Relaxed structures from a DFT study of the aqueous equilibrium [Ti(H3SiO4)(OH)(H2O)4]²⁺ + H4SiO4 ⇌ [Ti(H3SiO4)2(H2O)4]²⁺ + H2O; ligand, in any protonation state: silicate

They can include metastable forms and fragments. Learned potentials proposed many of the starting structures.

A dissolved species (14 H, 12 O, 2 Si and 1 Ti atoms, charge +2, singlet), relaxed in B3LYP-D4 in a continuum of water:
29
pbc="F F F"
Ti -0.386 -0.047 0.449
O 1.39 -0.113 0.603
Si 2.83 0.466 1.142
O 2.361 1.854 1.884
O 3.585 -0.585 2.121
O 3.89 0.685 -0.066
O -0.732 -1.214 -0.863
Si -1.134 -1.582 -2.406
O -1.39 -0.083 -3.032
O -2.44 -2.544 -2.521
O 0.125 -2.371 -3.058
O -0.524 1.402 -0.994
O -0.572 -1.321 2.048
O -0.308 1.614 1.734
O -2.452 0.182 0.827
H 2.989 2.437 2.338
H 3.157 -0.872 2.942
H 3.685 1.303 -0.784
H -1.604 0.066 -3.966
H -3.318 -2.201 -2.292
H 0.005 -2.936 -3.837
H -0.787 2.316 -0.798
H -0.902 1.126 -1.869
H -1.419 -1.473 2.502
H 0.146 -1.437 2.694
H -0.927 2.36 1.673
H 0.599 1.969 1.909
H -3.067 0.256 0.077
H -2.799 0.744 1.541

A dissolved species (14 H, 12 O, 2 Si and 1 Ti atoms, charge +2, singlet), relaxed in B3LYP-D4 in a continuum of water:
29
pbc="F F F"
Ti -0.443 -0.279 -0.326
O 1.181 -0.667 -0.968
Si 2.701 -1.256 -0.813
O 3.722 -0.021 -1.064
O 3.055 -2.424 -1.887
O 2.669 -1.806 0.737
O -0.354 1.47 0.016
Si -0.908 2.836 0.74
O -1.173 4.033 -0.324
O 0.185 3.474 1.755
O -2.266 2.281 1.479
O -2.277 -0.275 0.694
O 0.261 -0.947 1.485
O -1.394 0.118 -2.101
O -1.107 -2.228 -0.778
H -1.809 3.91 -1.045
H 3.445 -2.19 1.174
H -2.852 2.855 1.994
H 4.636 -0.186 -1.344
H 0.505 2.956 2.51
H 2.655 -3.303 -1.801
H -1.994 -2.566 -0.567
H -2.498 0.576 1.152
H -0.491 -2.979 -0.735
H -1.842 0.966 -2.262
H 1.148 -1.391 1.481
H -0.314 -1.371 2.144
H -1.864 -0.574 -2.599
H -2.576 -1.013 1.25

A dissolved species (14 H, 12 O, 2 Si and 1 Ti atoms, charge +2, singlet), relaxed in B3LYP-D4 in a continuum of water:
29
pbc="F F F"
Ti -0.425 -0.294 -0.297
O 1.197 -0.613 -0.979
Si 2.737 -1.159 -0.867
O 3.717 0.109 -1.12
O 3.1 -2.297 -1.969
O 2.755 -1.734 0.673
O -0.415 1.464 0.007
Si -1.023 2.823 0.701
O -1.355 3.972 -0.395
O 0.049 3.54 1.685
O -2.344 2.225 1.473
O -2.231 -0.353 0.772
O 0.358 -0.905 1.498
O -1.445 0.008 -2.054
O -1.005 -2.29 -0.695
H -1.986 3.794 -1.109
H 3.546 -2.12 1.081
H -2.95 2.786 1.98
H 4.633 -0.024 -1.41
H 0.38 3.069 2.465
H 2.716 -3.185 -1.898
H -1.891 -2.632 -0.486
H -2.487 0.496 1.212
H -0.374 -3.015 -0.548
H -1.989 0.802 -2.194
H -0.18 -1.314 2.196
H 1.252 -1.333 1.471
H -1.854 -0.728 -2.543
H -2.485 -1.093 1.349

A dissolved species with 12 outer waters (38 H, 24 O, 2 Si and 1 Ti atoms, charge +2, singlet), relaxed in B3LYP-D4 in a continuum of water:
65
pbc="F F F"
Ti 0.492 0.351 -0.165
O 2.218 -0.022 -0.537
Si 3.617 -0.782 -0.163
O 4.777 0.358 -0.174
O 3.96 -1.955 -1.237
O 3.417 -1.39 1.356
O 0.616 2.018 0.501
Si -0.062 3.328 1.222
O -0.103 4.597 0.195
O 0.807 3.818 2.498
O -1.558 2.776 1.605
O -1.55 0.348 0.482
O 0.765 -0.536 1.685
O -0.112 1.088 -1.915
O -0.082 -1.506 -0.898
H -0.527 4.411 -0.669
H 3.27 -2.367 1.478
H -2.234 3.355 2.054
H 5.691 0.12 0.043
H 1.077 3.104 3.143
H 3.245 -2.628 -1.342
H -0.975 -1.925 -0.81
H -1.773 1.206 0.929
H 0.581 -2.253 -0.914
H -0.559 1.989 -1.881
H 1.633 -0.974 1.811
H 0.03 -1.109 2.056
H -0.659 0.554 -2.586
H -2.246 0.181 -0.215
O 1.701 -3.488 -0.967
H 1.438 -4.251 -1.505
H 1.944 -3.842 -0.079
O -3.324 4.359 2.814
H -4.104 4.557 2.271
H -3.683 3.98 3.632
O -1.713 -0.041 -3.592
H -1.369 -0.936 -3.834
H -2.43 -0.189 -2.933
O -2.451 -2.815 -0.762
H -2.683 -3.201 0.098
H -2.506 -3.547 -1.398
O 3.743 0.475 3.441
H 4.183 0.076 4.206
H 3.656 -0.251 2.786
O 2.745 -3.981 1.539
H 2.169 -4.169 2.299
H 3.453 -4.644 1.586
O -1.78 2.609 -4.549
H -1.815 1.646 -4.36
H -2.607 2.811 -5.013
O -3.336 -0.331 -1.389
H -4.273 -0.105 -1.284
H -3.254 -1.294 -1.189
O 1.464 1.824 4.147
H 0.737 1.182 4.138
H 2.263 1.309 3.869
O -1.433 3.371 -1.971
H -1.617 3.27 -2.943
H -2.29 3.214 -1.542
O -1.448 -1.71 2.453
H -1.594 -2.613 2.131
H -1.857 -1.128 1.782
O -0.506 -2.453 -4.045
H -0.124 -2.615 -3.167
H -1.054 -3.233 -4.223

A dissolved species with 12 outer waters (38 H, 24 O, 2 Si and 1 Ti atoms, charge +2, singlet), relaxed in B3LYP-D4 in a continuum of water:
65
pbc="F F F"
Ti -0.782 0.213 -0.36
O 0.769 -0.548 -0.905
Si 2.238 -1.112 -0.475
O 3.244 0.14 -0.216
O 2.869 -2.084 -1.619
O 1.916 -1.932 0.925
O -0.28 1.918 -0.179
Si -0.529 3.431 0.415
O -0.958 4.452 -0.779
O 0.837 3.993 1.083
O -1.746 3.201 1.492
O -2.558 0.804 0.579
O -0.23 -0.353 1.567
O -1.593 0.573 -2.146
O -1.802 -1.652 -0.424
H -1.569 4.059 -1.452
H 2.67 -2.148 1.538
H -2.275 3.97 1.841
H 4.172 -0.1 0.095
H 1.515 3.31 1.347
H 2.342 -2.893 -1.886
H -2.567 -1.741 0.2
H -2.5 1.644 1.097
H -1.2 -2.431 -0.235
H -1.961 1.494 -2.34
H 0.512 -1.002 1.603
H -0.882 -0.602 2.277
H -2.141 -0.135 -2.605
H -3.153 0.148 1.021
O -2.864 -1.519 -3.069
H -2.701 -1.92 -2.192
H -3.829 -1.448 -3.142
O 1.297 -4.148 -2.227
H 1.741 -5.01 -2.23
H 0.717 -4.156 -1.431
O 5.572 -0.77 0.646
H 5.752 -1.396 -0.096
H 5.219 -1.334 1.366
O -3.694 -1.412 1.493
H -4.608 -1.698 1.637
H -3.221 -1.474 2.355
O -2.455 3.012 -2.566
H -3.416 3.094 -2.458
H -2.259 3.296 -3.499
O -0.13 -3.656 0.112
H 0.594 -3.232 0.623
H -0.489 -4.357 0.678
O -1.769 3.744 -5.07
H -1.841 4.699 -5.227
H -2.31 3.34 -5.767
O -1.904 -1.126 3.522
H -2.11 -0.434 4.171
H -1.538 -1.861 4.04
O 4.071 -2.362 2.479
H 3.989 -2.022 3.384
H 4.344 -3.288 2.581
O -3.123 5.29 2.413
H -3.217 5.282 3.379
H -4.033 5.329 2.078
O 5.651 -2.414 -1.576
H 4.671 -2.396 -1.664
H 5.873 -3.345 -1.421
O 2.609 2.086 1.732
H 2.789 1.433 1.019
H 2.263 1.557 2.467
